Relaxed point defects in Zr3O3N2 (Cmcm)

Each is one defect in a periodic cell, named by the atoms that it adds and removes. Nearby atoms may have rearranged, and its site needn't be the most stable one. Unless it was free, the lattice is the bulk crystal's, which may come from another functional.

One O vacancy (N20O29Zr30), relaxed in r2SCAN:
79
Lattice="0 -10.6429 0 0 0 10.6465 -10.1203 15.9644 0" pbc="T T T"
Zr -2.028 -6.854 0.612
Zr -4.032 -1.529 0.622
Zr 0 -1.508 0.606
Zr -6.088 3.792 0.622
Zr -8.093 9.11 0.612
N 0 -7.459 0.839
N -4.058 3.179 0.839
N -6.062 8.5 0.839
N -1.994 -2.155 0.871
N -8.127 3.166 0.871
O 0 -10.163 1.223
O -2.024 -4.872 1.225
O -4.049 0.464 1.232
O -6.071 5.785 1.232
O -8.096 11.093 1.225
Zr 0 -8.609 2.662
Zr -2.052 -3.325 2.662
O -4.05 -2.608 2.662
Zr -4.047 2.033 2.662
O -6.071 2.713 2.662
O -2.027 2.691 2.662
Zr -6.074 7.355 2.662
O -8.093 8.012 2.662
Zr -8.069 12.639 2.662
O 0 -10.163 4.101
O -2.024 -4.872 4.098
O -4.049 0.464 4.092
O -6.071 5.785 4.092
O -8.096 11.093 4.098
N 0 -7.459 4.484
N -1.994 -2.155 4.452
N -8.127 3.166 4.452
N -4.058 3.179 4.484
N -6.062 8.5 4.484
Zr -2.028 -6.854 4.712
Zr -4.032 -1.529 4.701
Zr 0 -1.508 4.717
Zr -6.088 3.792 4.701
Zr -8.093 9.11 4.712
Zr 0 -9.109 5.943
Zr -2.009 -3.801 5.935
Zr -4.059 1.526 5.937
Zr -6.062 6.848 5.937
Zr -8.111 12.163 5.935
N -4.033 -3.177 6.156
N 0 -3.169 6.172
N -6.087 2.145 6.156
N -2.031 2.141 6.166
N -8.089 7.463 6.166
O -2.023 -5.786 6.557
O -4.038 -0.466 6.551
O 0 -0.444 6.571
O -6.082 4.856 6.551
O -8.098 10.179 6.557
O 0 -8.001 7.985
Zr -2.031 -7.354 7.985
O -2.021 -2.693 7.985
Zr -4.037 -2.03 7.985
Zr 0 -2.021 7.985
O -8.1 2.629 7.985
O -4.061 2.626 7.985
Zr -6.084 3.291 7.985
O -6.06 7.948 7.985
Zr -8.09 8.611 7.985
O -2.023 -5.786 9.413
O -4.038 -0.466 9.419
O 0 -0.444 9.399
O -6.082 4.856 9.419
O -8.098 10.179 9.413
N -4.033 -3.177 9.814
N 0 -3.169 9.798
N -6.087 2.145 9.814
N -2.031 2.141 9.804
N -8.089 7.463 9.804
Zr 0 -9.109 10.027
Zr -2.009 -3.801 10.035
Zr -4.059 1.526 10.033
Zr -6.062 6.848 10.033
Zr -8.111 12.163 10.035
